Relaxed structures from a DFT study of acetylacetone (enol) adsorbed on Si(111), with one H on each top Si atom

They can include metastable forms and reference structures, such as a clean host or a free molecule. Learned potentials proposed many of the starting structures, and made any amorphous part.

A slab (C5H26O2Si54), relaxed in r2SCAN+rVV10 with the first 27 atoms held:
87
Lattice="11.531 0 0 -5.7655 9.9862 0 0 0 31" pbc="T T F"
H 1.922 1.11 5
H 5.766 1.11 5
H 9.609 1.11 5
H 0 4.438 5
H 3.844 4.438 5
H 7.687 4.438 5
H -1.922 7.767 5
H 1.922 7.767 5
H 5.766 7.767 5
Si 1.922 1.11 6.496
Si 5.766 1.11 6.496
Si 9.609 1.11 6.496
Si 0 4.438 6.496
Si 3.844 4.438 6.496
Si 7.687 4.438 6.496
Si -1.922 7.767 6.496
Si 1.922 7.767 6.496
Si 5.766 7.767 6.496
Si 0 0 7.28
Si 3.844 0 7.28
Si 7.687 0 7.28
Si -1.922 3.329 7.28
Si 1.922 3.329 7.28
Si 5.766 3.329 7.28
Si -3.844 6.657 7.28
Si 0 6.657 7.28
Si 3.844 6.657 7.28
Si 3.845 0.002 9.632
Si 7.686 -0.001 9.629
Si -1.922 3.328 9.625
Si 1.926 3.327 9.63
Si 5.764 3.327 9.63
Si -3.844 6.658 9.627
Si 0 6.658 9.628
Si 3.844 6.657 9.629
Si -5.764 9.984 9.629
Si 0 2.22 10.407
Si 3.847 2.219 10.431
Si 7.689 2.219 10.412
Si -1.921 5.546 10.408
Si 1.922 5.547 10.414
Si 5.767 5.547 10.413
Si -3.841 8.875 10.418
Si 0 8.876 10.42
Si 3.844 8.876 10.415
Si 0.002 2.217 12.754
Si 3.85 2.221 12.79
Si 7.689 2.218 12.762
Si -1.924 5.546 12.755
Si 1.925 5.547 12.764
Si 5.766 5.546 12.763
Si -3.839 8.875 12.771
Si 0 8.877 12.773
Si 3.842 8.876 12.766
Si 1.919 1.11 13.524
Si 5.776 1.107 13.539
Si 9.613 1.111 13.524
Si -0.001 4.436 13.514
Si 3.846 4.445 13.537
Si 7.689 4.437 13.525
Si -1.918 7.758 13.531
Si 1.922 7.765 13.529
Si 5.766 7.765 13.522
H 1.868 1.115 15.016
H 5.821 1.107 15.031
H 9.619 1.114 15.02
H -0.013 4.433 15.012
H 7.693 4.441 15.021
H 3.85 4.472 15.029
H -1.916 7.728 15.024
H 1.926 7.76 15.026
H 5.756 7.76 15.019
H 4.141 0.91 16.685
H 1.679 4.074 16.743
H -3.939 8.191 16.707
O 3.949 2.383 16.817
O -1.919 9.912 16.802
C 2.684 0.004 17.408
C 2.831 2.421 17.387
C 2.139 1.224 17.739
C 2.201 3.755 17.651
C -3.739 8.684 17.663
H 2.973 4.495 17.862
H 1.176 1.268 18.227
H -3.065 8.031 18.221
H -4.673 8.802 18.206
H 1.473 3.717 18.46

A slab (C5H26O2Si54), relaxed in r2SCAN+rVV10 with the first 27 atoms held:
87
Lattice="11.531 0 0 -5.7655 9.9862 0 0 0 31" pbc="T T F"
H 1.922 1.11 5
H 5.766 1.11 5
H 9.609 1.11 5
H 0 4.438 5
H 3.844 4.438 5
H 7.687 4.438 5
H -1.922 7.767 5
H 1.922 7.767 5
H 5.766 7.767 5
Si 1.922 1.11 6.496
Si 5.766 1.11 6.496
Si 9.609 1.11 6.496
Si 0 4.438 6.496
Si 3.844 4.438 6.496
Si 7.687 4.438 6.496
Si -1.922 7.767 6.496
Si 1.922 7.767 6.496
Si 5.766 7.767 6.496
Si 0 0 7.28
Si 3.844 0 7.28
Si 7.687 0 7.28
Si -1.922 3.329 7.28
Si 1.922 3.329 7.28
Si 5.766 3.329 7.28
Si -3.844 6.657 7.28
Si 0 6.657 7.28
Si 3.844 6.657 7.28
Si 0 0 9.628
Si 3.844 0.001 9.63
Si 7.687 0 9.63
Si -1.922 3.329 9.629
Si 1.922 3.33 9.63
Si 5.765 3.328 9.63
Si -3.843 6.657 9.627
Si 0 6.658 9.629
Si 3.843 6.658 9.628
Si 0 2.219 10.414
Si 3.843 2.22 10.421
Si 7.688 2.219 10.419
Si -1.922 5.549 10.415
Si 1.923 5.549 10.416
Si 5.766 5.548 10.413
Si -3.843 8.875 10.412
Si 0 8.877 10.419
Si 3.844 8.876 10.415
Si 0 2.22 12.764
Si 3.842 2.222 12.776
Si 7.688 2.219 12.772
Si -1.918 5.549 12.765
Si 1.922 5.549 12.766
Si 5.765 5.549 12.763
Si -3.842 8.872 12.761
Si 0.001 8.876 12.771
Si 3.843 8.873 12.767
Si 1.918 1.103 13.521
Si 5.766 1.109 13.533
Si 9.613 1.106 13.526
Si 0.003 4.438 13.524
Si 3.844 4.445 13.532
Si 7.689 4.442 13.525
Si -1.921 7.766 13.532
Si 1.923 7.765 13.535
Si 5.768 7.767 13.527
H 1.9 1.085 15.015
H 5.768 1.11 15.031
H 9.622 1.099 15.022
H 0.001 4.443 15.014
H 3.849 4.465 15.027
H 7.683 4.453 15.021
H -1.925 7.765 15.027
H 1.925 7.764 15.031
H 5.771 7.768 15.023
H 3.415 2.645 16.477
H 8.761 3.084 16.736
O 1.678 4.519 17.337
C 2.865 2.466 17.404
C 0.33 2.61 17.448
C 1.596 3.267 17.388
H 0.233 4.89 17.422
H 2.686 1.398 17.514
H 0.272 1.532 17.475
C -0.823 3.361 17.515
O -0.776 4.673 17.502
C 9.343 2.785 17.611
H 9.367 1.7 17.672
H 3.494 2.822 18.221
H 8.834 3.194 18.487

A slab (C5H26O2Si54), relaxed in r2SCAN+rVV10 with the first 27 atoms held:
87
Lattice="11.531 0 0 -5.7655 9.9862 0 0 0 31" pbc="T T F"
H 1.922 1.11 5
H 5.766 1.11 5
H 9.609 1.11 5
H 0 4.438 5
H 3.844 4.438 5
H 7.687 4.438 5
H -1.922 7.767 5
H 1.922 7.767 5
H 5.766 7.767 5
Si 1.922 1.11 6.496
Si 5.766 1.11 6.496
Si 9.609 1.11 6.496
Si 0 4.438 6.496
Si 3.844 4.438 6.496
Si 7.687 4.438 6.496
Si -1.922 7.767 6.496
Si 1.922 7.767 6.496
Si 5.766 7.767 6.496
Si 0 0 7.28
Si 3.844 0 7.28
Si 7.687 0 7.28
Si -1.922 3.329 7.28
Si 1.922 3.329 7.28
Si 5.766 3.329 7.28
Si -3.844 6.657 7.28
Si 0 6.657 7.28
Si 3.844 6.657 7.28
Si 0.001 0 9.63
Si 3.844 0 9.629
Si 7.688 -0.001 9.629
Si -1.921 3.329 9.628
Si 1.923 3.329 9.628
Si 5.766 3.329 9.63
Si -3.844 6.658 9.63
Si 0.002 6.659 9.627
Si 3.846 6.658 9.63
Si 0.002 2.219 10.415
Si 3.844 2.219 10.415
Si 7.689 2.218 10.414
Si -1.919 5.549 10.411
Si 1.923 5.548 10.413
Si 5.767 5.547 10.42
Si -3.842 8.876 10.418
Si 0.001 8.876 10.417
Si 3.845 8.877 10.418
Si 0.006 2.22 12.766
Si 3.845 2.219 12.765
Si 7.688 2.217 12.765
Si 1.924 5.548 12.763
Si 5.767 5.546 12.774
Si -1.915 5.552 12.759
Si -3.84 8.877 12.771
Si 0 8.88 12.768
Si 3.845 8.877 12.772
Si 1.926 1.11 13.534
Si 5.766 1.113 13.529
Si 9.614 1.114 13.526
Si 0.003 4.439 13.527
Si 3.842 4.436 13.53
Si 7.699 4.437 13.518
Si -1.918 7.766 13.533
Si 1.921 7.766 13.527
Si 5.769 7.767 13.532
H 1.926 1.113 15.029
H 5.755 1.111 15.02
H 9.618 1.123 15.023
H 0 4.441 15.023
H 3.826 4.43 15.025
H 7.725 4.43 15.012
H -1.918 7.76 15.028
H 1.92 7.755 15.023
H 5.768 7.77 15.029
H 5.651 5.251 16.45
H 2.307 9.693 16.608
O 4.757 2.944 17.409
C 5.991 3.392 17.412
C 6.119 4.871 17.362
H 7.159 5.187 17.39
H 4.86 1.914 17.473
C 7.058 2.522 17.472
H 8.067 2.909 17.471
C 7.968 0.159 17.599
O 5.649 0.659 17.578
C 6.817 1.119 17.559
H 8.908 0.643 17.857
H 5.578 5.309 18.203
H 1.981 9.34 18.299

A slab (C5H26O2Si54), relaxed in r2SCAN+rVV10 with the first 27 atoms held:
87
Lattice="11.531 0 0 -5.7655 9.9862 0 0 0 31" pbc="T T F"
H 1.922 1.11 5
H 5.766 1.11 5
H 9.609 1.11 5
H 0 4.438 5
H 3.844 4.438 5
H 7.687 4.438 5
H -1.922 7.767 5
H 1.922 7.767 5
H 5.766 7.767 5
Si 1.922 1.11 6.496
Si 5.766 1.11 6.496
Si 9.609 1.11 6.496
Si 0 4.438 6.496
Si 3.844 4.438 6.496
Si 7.687 4.438 6.496
Si -1.922 7.767 6.496
Si 1.922 7.767 6.496
Si 5.766 7.767 6.496
Si 0 0 7.28
Si 3.844 0 7.28
Si 7.687 0 7.28
Si -1.922 3.329 7.28
Si 1.922 3.329 7.28
Si 5.766 3.329 7.28
Si -3.844 6.657 7.28
Si 0 6.657 7.28
Si 3.844 6.657 7.28
Si 0 -0.001 9.629
Si 3.844 -0.001 9.629
Si 7.687 -0.001 9.63
Si -1.922 3.329 9.628
Si 1.922 3.328 9.63
Si 5.766 3.329 9.628
Si -3.844 6.659 9.627
Si 0.001 6.657 9.63
Si 3.843 6.657 9.63
Si 0 2.218 10.414
Si 3.846 2.219 10.414
Si 7.688 2.219 10.415
Si -1.923 5.549 10.411
Si 1.922 5.547 10.42
Si 5.767 5.548 10.412
Si -3.843 8.876 10.417
Si 0.001 8.876 10.419
Si 3.845 8.876 10.419
Si 0.002 2.217 12.764
Si 3.846 2.218 12.764
Si 7.685 2.219 12.766
Si 1.923 5.545 12.775
Si 5.767 5.547 12.762
Si -1.925 5.551 12.76
Si -3.841 8.879 12.768
Si -0.001 8.877 12.771
Si 3.845 8.876 12.772
Si 1.925 1.112 13.527
Si 5.765 1.11 13.534
Si 9.609 1.113 13.527
Si -0.007 4.436 13.519
Si 3.85 4.435 13.529
Si 7.689 4.438 13.527
Si -1.921 7.766 13.534
Si 1.922 7.766 13.532
Si 5.77 7.764 13.526
H 1.936 1.112 15.017
H 5.764 1.113 15.029
H 9.607 1.123 15.023
H -0.032 4.428 15.013
H 3.868 4.428 15.024
H 7.691 4.441 15.023
H -1.922 7.761 15.029
H 1.925 7.768 15.03
H 5.773 7.75 15.022
H 2.056 5.145 16.465
H 5.354 9.611 16.588
H 2.838 1.79 17.435
O 2.949 2.819 17.383
C 1.719 3.277 17.409
C 1.604 4.758 17.381
H 0.567 5.082 17.434
O 2.037 0.539 17.538
C 0.874 1.011 17.539
C 0.645 2.417 17.472
H -0.36 2.812 17.49
C 11.245 0.062 17.584
H 10.313 0.551 17.862
H 2.165 5.181 18.217
H 5.702 9.23 18.268

A slab (C5H26O2Si54), relaxed in r2SCAN+rVV10 with the first 27 atoms held:
87
Lattice="11.531 0 0 -5.7655 9.9862 0 0 0 31" pbc="T T F"
H 1.922 1.11 5
H 5.766 1.11 5
H 9.609 1.11 5
H 0 4.438 5
H 3.844 4.438 5
H 7.687 4.438 5
H -1.922 7.767 5
H 1.922 7.767 5
H 5.766 7.767 5
Si 1.922 1.11 6.496
Si 5.766 1.11 6.496
Si 9.609 1.11 6.496
Si 0 4.438 6.496
Si 3.844 4.438 6.496
Si 7.687 4.438 6.496
Si -1.922 7.767 6.496
Si 1.922 7.767 6.496
Si 5.766 7.767 6.496
Si 0 0 7.28
Si 3.844 0 7.28
Si 7.687 0 7.28
Si -1.922 3.329 7.28
Si 1.922 3.329 7.28
Si 5.766 3.329 7.28
Si -3.844 6.657 7.28
Si 0 6.657 7.28
Si 3.844 6.657 7.28
Si 3.845 0.003 9.628
Si 7.689 -0.001 9.629
Si -1.921 3.328 9.629
Si 1.922 3.329 9.632
Si 5.765 3.327 9.63
Si -3.843 6.656 9.625
Si 0.003 6.655 9.63
Si 3.84 6.657 9.631
Si 5.765 9.985 9.628
Si 0.001 2.217 10.416
Si 3.843 2.221 10.424
Si 7.689 2.218 10.416
Si -1.922 5.548 10.411
Si 1.923 5.545 10.43
Si 5.764 5.547 10.408
Si -3.841 8.875 10.405
Si 0 8.876 10.409
Si 3.845 8.876 10.42
Si 0 2.217 12.768
Si 3.844 2.222 12.783
Si 7.69 2.219 12.767
Si -1.925 5.548 12.759
Si 1.924 5.547 12.791
Si 5.777 5.555 12.757
Si -3.84 8.87 12.751
Si 0.003 8.874 12.756
Si 3.845 8.874 12.772
Si 1.92 1.095 13.521
Si 5.771 1.103 13.525
Si 9.611 1.107 13.532
Si -0.011 4.438 13.526
Si 7.69 4.437 13.529
Si 3.869 4.452 13.544
Si -1.918 7.766 13.522
Si 1.92 7.773 13.534
Si 5.774 7.771 13.528
H 1.91 1.058 15.017
H 5.792 1.081 15.021
H 9.611 1.111 15.028
H -0.053 4.436 15.02
H 7.692 4.444 15.025
H -1.921 7.769 15.018
H 1.898 7.803 15.025
H 5.802 7.777 15.021
O 4.001 4.511 15.205
H 2.229 3.446 15.442
C 2.965 3.965 16.075
H 4.395 5.983 16.198
H 4.081 2.142 16.397
C 2.265 5.057 16.821
O 4.037 6.652 16.809
C 3.624 2.942 16.983
H 1.262 4.834 17.161
C 2.792 6.243 17.164
H 2.006 8.205 17.4
H 4.393 3.426 17.588
H 2.881 2.506 17.653
C 2.084 7.275 17.968
H 1.088 6.942 18.25
H 2.656 7.499 18.872
